Relaxed structures from a DFT study of O3 adsorbed on TiN(111), with a full layer of O in the places of the next N, and H on one O in three

They can include metastable forms and reference structures, such as a clean host or a free molecule. Learned potentials proposed many of the starting structures, and made any amorphous part.

A slab (H4N36O27Ti48), relaxed in r2SCAN+rVV10 with the first 48 atoms held:
115
Lattice="10.3475 0 0 -5.1737 8.9612 0 0 0 27" pbc="T T F"
O 1.725 0 5
O 6.898 0 5
O -0.862 1.494 5
O 4.311 1.494 5
O 1.725 2.987 5
O 6.898 2.987 5
O -0.862 4.481 5
O 4.311 4.481 5
O -3.449 5.974 5
O 1.725 5.974 5
O -0.862 7.468 5
O 4.311 7.468 5
Ti 3.449 0 5.95
Ti 8.623 0 5.95
Ti 0.862 1.494 5.95
Ti 6.036 1.494 5.95
Ti -1.725 2.987 5.95
Ti 3.449 2.987 5.95
Ti 0.862 4.481 5.95
Ti 6.036 4.481 5.95
Ti -1.725 5.974 5.95
Ti 3.449 5.974 5.95
Ti -4.311 7.468 5.95
Ti 0.862 7.468 5.95
N 0 0 7.17
N 5.174 0 7.17
N 2.587 1.494 7.17
N 7.761 1.494 7.17
N 0 2.987 7.17
N 5.174 2.987 7.17
N -2.587 4.481 7.17
N 2.587 4.481 7.17
N 0 5.974 7.17
N 5.174 5.974 7.17
N -2.587 7.468 7.17
N 2.587 7.468 7.17
Ti 1.725 0 8.389
Ti 6.898 0 8.389
Ti -0.862 1.494 8.389
Ti 4.311 1.494 8.389
Ti 1.725 2.987 8.389
Ti 6.898 2.987 8.389
Ti -0.862 4.481 8.389
Ti 4.311 4.481 8.389
Ti -3.449 5.974 8.389
Ti 1.725 5.974 8.389
Ti -0.862 7.468 8.389
Ti 4.311 7.468 8.389
N 0.864 1.488 9.619
N 6.035 1.502 9.619
N -1.709 2.97 9.602
N 3.465 3.005 9.603
N 0.863 4.475 9.619
N 6.036 4.486 9.618
N -1.731 5.979 9.614
N 3.451 5.982 9.619
N -4.305 7.469 9.611
N 0.846 7.468 9.597
N -1.733 8.958 9.612
N 3.452 8.954 9.616
Ti 2.615 1.534 10.793
Ti 7.778 1.48 10.842
Ti -2.556 4.439 10.793
Ti 2.607 4.492 10.845
Ti -0.014 5.976 10.83
Ti 2.529 7.474 10.816
Ti -0.011 8.958 10.831
Ti 0.007 2.966 10.862
Ti 5.181 3.017 10.866
Ti 5.191 6.023 10.88
Ti -2.629 7.473 10.895
Ti 5.192 8.916 10.877
N 1.751 0.027 12.033
N -3.416 5.943 12.023
N 4.248 7.471 12.017
N -0.855 1.499 12.067
N 4.309 1.504 12.069
N 1.716 2.987 12.072
N 6.889 2.989 12.073
N -0.86 4.47 12.068
N 4.325 4.479 12.073
N 1.728 5.992 12.068
N -0.872 7.468 12.057
N 1.727 8.947 12.069
Ti 8.686 0.022 13.206
Ti 3.434 0.051 13.212
Ti 0.91 1.396 13.205
Ti 6.079 4.608 13.222
Ti -1.733 5.928 13.208
Ti 3.535 5.962 13.215
Ti 6.074 1.413 13.259
Ti 3.353 2.989 13.28
Ti 8.524 2.996 13.276
Ti 0.9 4.571 13.264
Ti 0.779 7.474 13.271
O 7.759 1.484 14.242
O 2.588 4.492 14.242
O 2.588 1.487 14.26
O -2.585 4.486 14.258
O -0.019 5.977 14.257
O 5.199 5.987 14.33
O -0.025 8.953 14.257
O -0.007 0.025 14.365
O 0 2.985 14.364
O 5.175 2.993 14.365
O 2.594 7.467 14.382
O -2.561 7.437 14.517
H 0.018 2.966 15.327
H 5.189 2.997 15.329
H 2.7 7.449 15.345
H -1.997 7.475 15.305
Ti 5.782 7.519 15.284
O 4.503 7.073 16.633
O -3.656 7.71 16.956
O 5.334 8.184 17.1

A slab (H4N36O27Ti48), relaxed in r2SCAN+rVV10 with the first 48 atoms held:
115
Lattice="10.3475 0 0 -5.1737 8.9612 0 0 0 27" pbc="T T F"
O 1.725 0 5
O 6.898 0 5
O -0.862 1.494 5
O 4.311 1.494 5
O 1.725 2.987 5
O 6.898 2.987 5
O -0.862 4.481 5
O 4.311 4.481 5
O -3.449 5.974 5
O 1.725 5.974 5
O -0.862 7.468 5
O 4.311 7.468 5
Ti 3.449 0 5.95
Ti 8.623 0 5.95
Ti 0.862 1.494 5.95
Ti 6.036 1.494 5.95
Ti -1.725 2.987 5.95
Ti 3.449 2.987 5.95
Ti 0.862 4.481 5.95
Ti 6.036 4.481 5.95
Ti -1.725 5.974 5.95
Ti 3.449 5.974 5.95
Ti -4.311 7.468 5.95
Ti 0.862 7.468 5.95
N 0 0 7.17
N 5.174 0 7.17
N 2.587 1.494 7.17
N 7.761 1.494 7.17
N 0 2.987 7.17
N 5.174 2.987 7.17
N -2.587 4.481 7.17
N 2.587 4.481 7.17
N 0 5.974 7.17
N 5.174 5.974 7.17
N -2.587 7.468 7.17
N 2.587 7.468 7.17
Ti 1.725 0 8.389
Ti 6.898 0 8.389
Ti -0.862 1.494 8.389
Ti 4.311 1.494 8.389
Ti 1.725 2.987 8.389
Ti 6.898 2.987 8.389
Ti -0.862 4.481 8.389
Ti 4.311 4.481 8.389
Ti -3.449 5.974 8.389
Ti 1.725 5.974 8.389
Ti -0.862 7.468 8.389
Ti 4.311 7.468 8.389
N 3.442 0.004 9.623
N 8.613 0.003 9.605
N 0.872 1.499 9.62
N 6.005 1.497 9.608
N -1.716 2.985 9.608
N 3.446 2.978 9.623
N 0.875 4.455 9.602
N 6.036 4.493 9.599
N -1.717 5.974 9.6
N 3.455 5.995 9.601
N -4.307 7.475 9.605
N 0.865 7.476 9.616
Ti -0.019 0.048 10.837
Ti 7.702 1.504 10.789
Ti 5.176 3.03 10.822
Ti -2.582 4.486 10.806
Ti 2.615 4.506 10.794
Ti 0.03 5.934 10.776
Ti 5.181 6.003 10.822
Ti 5.125 0.016 10.883
Ti 2.554 1.427 10.941
Ti 0.037 2.956 10.895
Ti -2.529 7.468 10.863
Ti 2.595 7.492 10.864
N 9.436 1.518 12.02
N 6.883 3.001 12.049
N -0.846 4.483 12.034
N -3.441 6 12.048
N -0.836 7.432 12.037
N -3.474 8.888 11.964
N 6.909 0.005 12.053
N 4.321 1.534 12.065
N 1.737 2.998 12.064
N 4.312 4.456 12.079
N 1.747 5.983 12.054
N 4.313 7.485 12.065
Ti 8.687 0.119 13.214
Ti 6.06 1.433 13.217
Ti 3.332 2.905 13.235
Ti 8.57 2.973 13.189
Ti 0.934 4.534 13.211
Ti -1.646 5.936 13.188
Ti 0.775 7.474 13.205
Ti -4.339 7.588 13.154
Ti 6.105 4.569 13.257
Ti 3.528 5.896 13.28
O 7.78 1.525 14.224
O -2.577 4.498 14.229
O 2.592 4.489 14.234
O -0.001 5.97 14.237
O 5.2 5.987 14.228
O 10.329 0.009 14.341
O 2.614 7.466 14.333
O 5.184 2.993 14.369
O 0.192 8.952 14.371
O -0.081 3.134 14.499
O -2.649 7.371 14.519
O 2.597 1.603 14.616
Ti 3.625 0.012 15.069
Ti 0.79 1.418 15.268
H 5.218 3.033 15.332
H -0.388 3.632 15.273
H -2.943 6.877 15.301
H 2.563 7.507 15.295
O -1.491 8.823 16.672
O 0.031 2.019 16.825
O 0.927 0.891 16.98

A slab (H4N36O27Ti48), relaxed in r2SCAN+rVV10 with the first 48 atoms held:
115
Lattice="10.3475 0 0 -5.1737 8.9612 0 0 0 27" pbc="T T F"
O 1.725 0 5
O 6.898 0 5
O -0.862 1.494 5
O 4.311 1.494 5
O 1.725 2.987 5
O 6.898 2.987 5
O -0.862 4.481 5
O 4.311 4.481 5
O -3.449 5.974 5
O 1.725 5.974 5
O -0.862 7.468 5
O 4.311 7.468 5
Ti 3.449 0 5.95
Ti 8.623 0 5.95
Ti 0.862 1.494 5.95
Ti 6.036 1.494 5.95
Ti -1.725 2.987 5.95
Ti 3.449 2.987 5.95
Ti 0.862 4.481 5.95
Ti 6.036 4.481 5.95
Ti -1.725 5.974 5.95
Ti 3.449 5.974 5.95
Ti -4.311 7.468 5.95
Ti 0.862 7.468 5.95
N 0 0 7.17
N 5.174 0 7.17
N 2.587 1.494 7.17
N 7.761 1.494 7.17
N 0 2.987 7.17
N 5.174 2.987 7.17
N -2.587 4.481 7.17
N 2.587 4.481 7.17
N 0 5.974 7.17
N 5.174 5.974 7.17
N -2.587 7.468 7.17
N 2.587 7.468 7.17
Ti 1.725 0 8.389
Ti 6.898 0 8.389
Ti -0.862 1.494 8.389
Ti 4.311 1.494 8.389
Ti 1.725 2.987 8.389
Ti 6.898 2.987 8.389
Ti -0.862 4.481 8.389
Ti 4.311 4.481 8.389
Ti -3.449 5.974 8.389
Ti 1.725 5.974 8.389
Ti -0.862 7.468 8.389
Ti 4.311 7.468 8.389
N 8.622 0.001 9.621
N 0.869 1.484 9.599
N 6.024 1.516 9.589
N -1.717 2.987 9.614
N 3.449 2.988 9.621
N 0.86 4.473 9.613
N 6.04 4.486 9.617
N -1.718 5.964 9.593
N 3.438 5.995 9.59
N -4.307 7.471 9.612
N 0.856 7.466 9.617
N -1.729 8.959 9.61
Ti 5.176 0.053 10.795
Ti 7.716 1.522 10.8
Ti 2.586 4.534 10.803
Ti 5.127 5.998 10.794
Ti -2.545 7.398 10.848
Ti 0.038 0.029 10.883
Ti 2.546 1.473 10.876
Ti 0.045 2.915 10.86
Ti 5.18 3.005 10.861
Ti -2.54 4.511 10.876
Ti -0.047 5.947 10.869
Ti 2.568 7.471 10.86
N 9.451 1.508 12.028
N 1.73 3.023 12.03
N -0.83 4.427 12.019
N 6.862 5.988 12.012
N -0.856 7.505 12.014
N -3.42 8.913 12.015
N 4.316 1.498 12.07
N 6.9 2.988 12.07
N 4.315 4.475 12.07
N 1.725 5.975 12.068
N 4.307 7.468 12.071
N 1.728 8.956 12.069
Ti 8.711 0.096 13.221
Ti 3.325 2.963 13.218
Ti 8.613 2.993 13.179
Ti 0.867 4.499 13.183
Ti 6.126 4.574 13.204
Ti 0.739 7.44 13.201
Ti -4.285 7.483 13.193
Ti -1.746 8.954 13.194
Ti 6.082 1.385 13.302
Ti 3.528 5.884 13.303
O 7.766 1.496 14.236
O 2.579 4.477 14.235
O 5.193 5.973 14.243
O -0.01 8.944 14.241
O 2.66 1.507 14.344
O 5.183 2.993 14.334
O 2.575 7.461 14.333
O 5.126 8.906 14.342
O -2.574 4.48 14.353
O -0.002 5.963 14.354
O -2.632 7.543 14.394
O 0 2.985 14.493
Ti -1.755 6.031 14.941
Ti 1.015 1.231 15.191
H 5.153 3.03 15.296
H -0.237 3.38 15.346
H 2.552 7.5 15.296
O -1.721 5.975 16.734
O 0.609 1.937 16.838
O 1.33 0.679 16.882
H -2.101 6.564 17.392

A slab (H4N36O27Ti48), relaxed in rev-vdW-DF2 with the first 48 atoms held:
115
Lattice="10.362 0 0 -5.181 8.9737 0 0 0 27.0378" pbc="T T F"
O 1.727 0 5.007
O 6.908 0 5.007
O -0.863 1.496 5.007
O 4.317 1.496 5.007
O 1.727 2.991 5.007
O 6.908 2.991 5.007
O -0.863 4.487 5.007
O 4.317 4.487 5.007
O -3.454 5.982 5.007
O 1.727 5.982 5.007
O -0.863 7.479 5.007
O 4.317 7.479 5.007
Ti 3.454 0 5.958
Ti 8.635 0 5.958
Ti 0.863 1.496 5.958
Ti 6.045 1.496 5.958
Ti -1.727 2.991 5.958
Ti 3.454 2.991 5.958
Ti 0.863 4.487 5.958
Ti 6.045 4.487 5.958
Ti -1.727 5.982 5.958
Ti 3.454 5.982 5.958
Ti -4.317 7.479 5.958
Ti 0.863 7.479 5.958
N 0 0 7.18
N 5.181 0 7.18
N 2.591 1.496 7.18
N 7.772 1.496 7.18
N 0 2.991 7.18
N 5.181 2.991 7.18
N -2.591 4.487 7.18
N 2.591 4.487 7.18
N 0 5.982 7.18
N 5.181 5.982 7.18
N -2.591 7.479 7.18
N 2.591 7.479 7.18
Ti 1.727 0 8.401
Ti 6.908 0 8.401
Ti -0.863 1.496 8.401
Ti 4.317 1.496 8.401
Ti 1.727 2.991 8.401
Ti 6.908 2.991 8.401
Ti -0.863 4.487 8.401
Ti 4.317 4.487 8.401
Ti -3.454 5.982 8.401
Ti 1.727 5.982 8.401
Ti -0.863 7.479 8.401
Ti 4.317 7.479 8.401
N 0.865 1.491 9.632
N 6.044 1.504 9.632
N -1.711 2.975 9.616
N 3.47 3.01 9.616
N 0.864 4.481 9.632
N 6.044 4.492 9.632
N -1.733 5.988 9.627
N 3.456 5.99 9.632
N -4.311 7.48 9.624
N 0.848 7.479 9.61
N -1.734 8.971 9.625
N 3.457 8.967 9.629
Ti 2.617 1.534 10.81
Ti -2.561 4.447 10.809
Ti -0.011 5.985 10.845
Ti 2.535 7.484 10.83
Ti -0.008 8.972 10.846
Ti 7.787 1.484 10.856
Ti 0.007 2.974 10.876
Ti 5.188 3.018 10.88
Ti 2.608 4.498 10.859
Ti 5.198 6.029 10.89
Ti -2.629 7.483 10.905
Ti 5.199 8.932 10.888
N -3.423 5.956 12.041
N 4.26 7.482 12.034
N 1.751 0.023 12.05
N -0.856 1.501 12.081
N 4.316 1.506 12.083
N 1.718 2.992 12.086
N 6.898 2.994 12.088
N -0.86 4.477 12.082
N 4.332 4.486 12.088
N 1.733 6.001 12.083
N -0.873 7.478 12.07
N 1.731 8.959 12.083
Ti 8.695 0.021 13.222
Ti 3.441 0.053 13.228
Ti 0.913 1.401 13.222
Ti 6.09 4.613 13.241
Ti -1.734 5.935 13.223
Ti 3.538 5.971 13.232
Ti 6.082 1.416 13.277
Ti 3.361 2.995 13.294
Ti 8.539 2.997 13.29
Ti 0.901 4.576 13.281
Ti 0.781 7.484 13.287
O 2.591 1.489 14.284
O 7.771 1.486 14.269
O -2.589 4.492 14.282
O 2.593 4.5 14.268
O -0.018 5.987 14.283
O -0.024 8.965 14.283
O -0.005 0.024 14.387
O 0 2.989 14.389
O 5.182 2.997 14.391
O 5.207 5.999 14.35
O 2.599 7.478 14.405
O -2.558 7.446 14.544
H -1.979 7.484 15.333
Ti 5.795 7.532 15.318
H 0.015 2.973 15.363
H 5.193 3.002 15.365
H 2.708 7.459 15.38
O 4.515 7.071 16.68
O -3.642 7.73 17
O 5.353 8.202 17.145

A slab (H4N36O27Ti48), relaxed in vdW-DF2 with the first 48 atoms held:
115
Lattice="10.6041 0 0 -5.3021 9.1834 0 0 0 27.6696" pbc="T T F"
O 1.768 0 5.124
O 7.069 0 5.124
O -0.883 1.531 5.124
O 4.418 1.531 5.124
O 1.768 3.061 5.124
O 7.069 3.061 5.124
O -0.883 4.592 5.124
O 4.418 4.592 5.124
O -3.535 6.122 5.124
O 1.768 6.122 5.124
O -0.883 7.653 5.124
O 4.418 7.653 5.124
Ti 3.534 0 6.098
Ti 8.837 0 6.098
Ti 0.883 1.531 6.098
Ti 6.186 1.531 6.098
Ti -1.768 3.061 6.098
Ti 3.534 3.061 6.098
Ti 0.883 4.592 6.098
Ti 6.186 4.592 6.098
Ti -1.768 6.122 6.098
Ti 3.534 6.122 6.098
Ti -4.418 7.653 6.098
Ti 0.883 7.653 6.098
N 0 0 7.348
N 5.302 0 7.348
N 2.651 1.531 7.348
N 7.953 1.531 7.348
N 0 3.061 7.348
N 5.302 3.061 7.348
N -2.651 4.592 7.348
N 2.651 4.592 7.348
N 0 6.122 7.348
N 5.302 6.122 7.348
N -2.651 7.653 7.348
N 2.651 7.653 7.348
Ti 1.768 0 8.597
Ti 7.069 0 8.597
Ti -0.883 1.531 8.597
Ti 4.418 1.531 8.597
Ti 1.768 3.061 8.597
Ti 7.069 3.061 8.597
Ti -0.883 4.592 8.597
Ti 4.418 4.592 8.597
Ti -3.535 6.122 8.597
Ti 1.768 6.122 8.597
Ti -0.883 7.653 8.597
Ti 4.418 7.653 8.597
N -1.749 3.044 9.839
N 3.553 3.081 9.84
N -1.774 6.126 9.849
N -4.41 7.654 9.846
N 0.867 7.654 9.831
N -1.776 9.181 9.848
N 0.886 1.526 9.856
N 6.186 1.54 9.858
N 0.884 4.585 9.858
N 6.186 4.596 9.855
N 3.536 6.131 9.855
N 3.537 9.175 9.852
Ti 7.977 1.513 11.1
Ti 2.685 1.577 11.051
Ti 0.012 3.033 11.139
Ti 5.314 3.099 11.143
Ti -2.614 4.545 11.052
Ti 2.676 4.609 11.104
Ti -0.019 6.125 11.088
Ti 2.581 7.658 11.085
Ti 5.325 9.127 11.149
Ti -0.015 9.181 11.09
Ti 5.323 6.184 11.151
Ti -2.703 7.658 11.178
N 1.798 0.038 12.319
N -3.497 6.081 12.311
N 4.34 7.656 12.302
N -0.876 1.534 12.364
N 4.414 1.541 12.364
N 1.762 3.06 12.37
N 7.064 3.064 12.37
N -0.883 4.581 12.365
N 4.433 4.593 12.37
N 1.767 6.139 12.363
N -0.894 7.653 12.351
N 1.766 9.17 12.364
Ti 8.915 0.023 13.529
Ti 3.517 0.051 13.536
Ti 0.929 1.41 13.531
Ti -1.779 6.077 13.533
Ti 3.637 6.11 13.54
Ti 6.226 1.439 13.587
Ti 3.414 3.057 13.625
Ti 8.713 3.075 13.621
Ti 0.924 4.695 13.591
Ti 6.226 4.745 13.55
Ti 0.784 7.659 13.606
O 2.653 1.523 14.596
O 7.955 1.521 14.574
O -2.648 4.598 14.595
O 2.655 4.606 14.573
O -0.017 6.128 14.591
O -0.023 9.176 14.59
O 0.002 0.002 14.71
O -0.004 3.057 14.701
O 5.3 3.07 14.702
O 5.336 6.156 14.677
O 2.652 7.654 14.717
O -2.628 7.622 14.876
H 0.018 3.039 15.672
H 5.319 3.075 15.674
H 2.737 7.646 15.689
H -2.07 7.656 15.676
Ti 5.91 7.705 15.686
O 4.589 7.256 17.045
O -3.734 7.912 17.376
O 5.465 8.402 17.57

A slab (H4N36O27Ti48), relaxed in rev-vdW-DF2 with the first 48 atoms held:
115
Lattice="10.362 0 0 -5.181 8.9737 0 0 0 27.0378" pbc="T T F"
O 1.727 0 5.007
O 6.908 0 5.007
O -0.863 1.496 5.007
O 4.317 1.496 5.007
O 1.727 2.991 5.007
O 6.908 2.991 5.007
O -0.863 4.487 5.007
O 4.317 4.487 5.007
O -3.454 5.982 5.007
O 1.727 5.982 5.007
O -0.863 7.479 5.007
O 4.317 7.479 5.007
Ti 3.454 0 5.958
Ti 8.635 0 5.958
Ti 0.863 1.496 5.958
Ti 6.045 1.496 5.958
Ti -1.727 2.991 5.958
Ti 3.454 2.991 5.958
Ti 0.863 4.487 5.958
Ti 6.045 4.487 5.958
Ti -1.727 5.982 5.958
Ti 3.454 5.982 5.958
Ti -4.317 7.479 5.958
Ti 0.863 7.479 5.958
N 0 0 7.18
N 5.181 0 7.18
N 2.591 1.496 7.18
N 7.772 1.496 7.18
N 0 2.991 7.18
N 5.181 2.991 7.18
N -2.591 4.487 7.18
N 2.591 4.487 7.18
N 0 5.982 7.18
N 5.181 5.982 7.18
N -2.591 7.479 7.18
N 2.591 7.479 7.18
Ti 1.727 0 8.401
Ti 6.908 0 8.401
Ti -0.863 1.496 8.401
Ti 4.317 1.496 8.401
Ti 1.727 2.991 8.401
Ti 6.908 2.991 8.401
Ti -0.863 4.487 8.401
Ti 4.317 4.487 8.401
Ti -3.454 5.982 8.401
Ti 1.727 5.982 8.401
Ti -0.863 7.479 8.401
Ti 4.317 7.479 8.401
N 8.635 0.001 9.634
N 0.87 1.486 9.612
N 6.033 1.518 9.603
N -1.719 2.992 9.627
N 3.454 2.992 9.634
N 0.861 4.481 9.627
N 6.048 4.491 9.631
N -1.721 5.973 9.607
N 3.443 6.004 9.604
N -4.313 7.482 9.626
N 0.859 7.477 9.631
N -1.731 8.972 9.624
Ti 5.185 0.051 10.811
Ti 7.729 1.521 10.816
Ti 2.592 4.537 10.818
Ti 5.136 6.005 10.81
Ti 0.036 0.028 10.894
Ti 2.552 1.478 10.887
Ti 0.042 2.924 10.871
Ti 5.186 3.007 10.876
Ti -2.546 4.515 10.887
Ti -0.043 5.958 10.88
Ti -2.55 7.413 10.86
Ti 2.575 7.483 10.875
N 9.47 1.51 12.046
N 1.729 3.024 12.048
N -0.833 4.438 12.036
N 6.877 5.997 12.03
N -0.86 7.512 12.031
N -3.427 8.93 12.032
N 4.321 1.5 12.084
N 6.911 2.993 12.084
N 4.323 4.481 12.085
N 1.727 5.983 12.083
N 4.315 7.479 12.086
N 1.731 8.966 12.085
Ti 8.721 0.095 13.24
Ti 3.332 2.968 13.237
Ti 8.626 2.994 13.196
Ti 0.87 4.503 13.2
Ti 6.133 4.582 13.222
Ti -4.293 7.494 13.21
Ti 0.739 7.453 13.221
Ti -1.747 8.968 13.211
Ti 6.091 1.391 13.315
Ti 3.53 5.894 13.316
O 7.778 1.499 14.261
O 2.583 4.484 14.261
O 5.201 5.981 14.267
O -0.009 8.957 14.266
O 2.662 1.51 14.37
O 5.191 2.996 14.36
O -2.578 4.487 14.375
O -0.003 5.972 14.378
O 2.58 7.471 14.36
O -2.633 7.552 14.419
O 5.135 8.92 14.368
O 0.003 2.988 14.519
Ti -1.757 6.039 14.981
Ti 1.019 1.23 15.233
H 5.165 3.029 15.334
H 2.559 7.507 15.333
H -0.237 3.397 15.376
O -1.718 5.956 16.782
O 1.329 0.688 16.941
O 0.603 1.954 16.887
H -2.07 6.538 17.474

A slab (H4N36O27Ti48), relaxed in vdW-DF2 with the first 48 atoms held:
115
Lattice="10.6041 0 0 -5.3021 9.1834 0 0 0 27.6696" pbc="T T F"
O 1.768 0 5.124
O 7.069 0 5.124
O -0.883 1.531 5.124
O 4.418 1.531 5.124
O 1.768 3.061 5.124
O 7.069 3.061 5.124
O -0.883 4.592 5.124
O 4.418 4.592 5.124
O -3.535 6.122 5.124
O 1.768 6.122 5.124
O -0.883 7.653 5.124
O 4.418 7.653 5.124
Ti 3.534 0 6.098
Ti 8.837 0 6.098
Ti 0.883 1.531 6.098
Ti 6.186 1.531 6.098
Ti -1.768 3.061 6.098
Ti 3.534 3.061 6.098
Ti 0.883 4.592 6.098
Ti 6.186 4.592 6.098
Ti -1.768 6.122 6.098
Ti 3.534 6.122 6.098
Ti -4.418 7.653 6.098
Ti 0.883 7.653 6.098
N 0 0 7.348
N 5.302 0 7.348
N 2.651 1.531 7.348
N 7.953 1.531 7.348
N 0 3.061 7.348
N 5.302 3.061 7.348
N -2.651 4.592 7.348
N 2.651 4.592 7.348
N 0 6.122 7.348
N 5.302 6.122 7.348
N -2.651 7.653 7.348
N 2.651 7.653 7.348
Ti 1.768 0 8.597
Ti 7.069 0 8.597
Ti -0.883 1.531 8.597
Ti 4.418 1.531 8.597
Ti 1.768 3.061 8.597
Ti 7.069 3.061 8.597
Ti -0.883 4.592 8.597
Ti 4.418 4.592 8.597
Ti -3.535 6.122 8.597
Ti 1.768 6.122 8.597
Ti -0.883 7.653 8.597
Ti 4.418 7.653 8.597
N 0.89 1.521 9.833
N 6.173 1.555 9.827
N -1.761 3.06 9.849
N 0.882 4.585 9.849
N -1.761 6.112 9.825
N 3.521 6.146 9.828
N -4.415 7.655 9.846
N -1.771 9.181 9.845
N 8.833 0.002 9.858
N 3.535 3.065 9.859
N 6.186 4.597 9.854
N 0.879 7.654 9.855
Ti 5.297 0.066 11.055
Ti 7.903 1.571 11.062
Ti 0.054 2.971 11.142
Ti 5.305 3.085 11.137
Ti -2.593 4.628 11.146
Ti 2.641 4.656 11.063
Ti -0.059 6.088 11.141
Ti 5.248 6.158 11.055
Ti -2.6 7.566 11.125
Ti 2.627 7.662 11.136
Ti 0.049 0.033 11.156
Ti 2.6 1.503 11.15
N 9.677 1.541 12.315
N 1.78 3.104 12.316
N -0.843 4.522 12.303
N 7.021 6.131 12.294
N -0.867 7.699 12.295
N -3.497 9.119 12.299
N 4.42 1.534 12.37
N 7.074 3.065 12.366
N 4.419 4.591 12.371
N 1.763 6.122 12.365
N 4.415 7.654 12.371
N 1.767 9.182 12.37
Ti 8.955 0.101 13.549
Ti 3.39 3.013 13.545
Ti 8.826 3.072 13.505
Ti 0.882 4.612 13.509
Ti 6.301 4.689 13.526
Ti 0.743 7.606 13.523
Ti -4.384 7.672 13.518
Ti -1.798 9.17 13.518
Ti 6.245 1.388 13.664
Ti 3.634 6.002 13.665
O 7.96 1.535 14.572
O 2.641 4.589 14.572
O 5.325 6.122 14.581
O -0.012 9.164 14.58
O 2.694 1.537 14.688
O 5.315 3.058 14.671
O -2.629 4.613 14.697
O -0.029 6.114 14.698
O 2.646 7.639 14.671
O -2.674 7.691 14.731
O 5.276 9.151 14.687
O 0.001 3.06 14.861
Ti -1.796 6.175 15.355
Ti 1.04 1.263 15.597
H 5.287 3.104 15.641
H 2.615 7.683 15.641
H -0.239 3.47 15.712
O -1.753 6.098 17.183
O 1.384 0.665 17.308
O 0.633 1.977 17.287
H -2.097 6.665 17.888
